Relaxed structures from a DFT study of the aqueous cleavage of the In-As bond of In(OH)2(H2O)-AsH2 (a cluster model of InAs) by OH⁻; 3 further explicit waters, hydrolysis

They can include metastable forms and fragments. Learned potentials proposed many of the starting structures.

The reactants' complex (1 As, 13 H, 1 In and 7 O atoms, charge -1, singlet), relaxed in B3LYP-D4 in a continuum of water:
22
pbc="F F F"
O 2.121 0.876 -0.374
In 0.825 -0.517 -1.295
O 0.972 -1.899 0.297
O 1.102 1.519 2.029
As 1.242 -1.213 -3.77
O -2.616 -0.376 1.081
O -0.231 -0.906 2.462
O -1.092 0.371 -0.964
O -0.925 2.707 0.452
H 2.188 1.673 -0.92
H 0.626 -2.761 0.022
H 0.627 0.691 2.275
H 1.53 1.292 1.155
H 0.165 -2.295 -3.705
H 2.344 -2.192 -3.372
H -3.054 0.434 1.381
H -1.127 -0.71 2.109
H 0.227 -1.336 1.683
H -2.08 -0.097 0.281
H -1.578 0.415 -1.801
H -0.247 2.416 1.101
H -1.019 1.91 -0.128

The products' complex (1 As, 13 H, 1 In and 7 O atoms, charge -1, singlet), relaxed in B3LYP-D4 in a continuum of water:
22
pbc="F F F"
O -3.048 1.241 0.083
In -1.362 0.209 0.707
O -1.542 -0.739 2.557
O 0.176 1.601 0.884
As 0.086 1.769 -2.653
O -0.883 -1.341 -0.608
O 2.333 -0.021 1.085
O 1.684 -1.382 -1.277
O 1.017 -1.611 3.012
H -3.77 0.611 -0.063
H -1.845 -0.104 3.225
H 0.277 2.026 0.015
H 1.586 0.637 1.038
H -0.253 2.604 -3.884
H -0.897 0.665 -3.017
H 0.706 -1.38 -1.049
H 1.524 -1.085 2.353
H 2.224 -0.532 0.25
H 1.765 -0.757 -2.013
H 1.26 1.078 -3.338
H -1.121 -2.189 -0.204
H 0.083 -1.301 2.897

An intermediate (1 As, 13 H, 1 In and 7 O atoms, charge -1, singlet), relaxed in B3LYP-D4 in a continuum of water:
22
pbc="F F F"
O 2.754 1.064 -1.829
In 1.157 0.363 -0.729
O 0.622 -1.646 -0.862
O 0.3 1.565 0.744
As -2.952 0.139 -0.333
O 0.576 -0.243 2.739
O -0.892 -2.148 1.306
O 2.617 -0.269 0.967
O -0.464 0.923 -2.267
H 2.429 1.406 -2.676
H 0.058 -1.778 -1.639
H 0.031 -0.975 2.362
H -0.629 1.716 0.503
H -2.86 1.349 0.605
H -4.299 0.604 -0.899
H 0.358 0.518 2.135
H -1.724 -1.686 1.081
H -0.33 -2.008 0.491
H 3.035 -1.129 0.804
H 2.016 -0.397 1.753
H -0.455 1.872 -2.479
H -1.349 0.762 -1.778
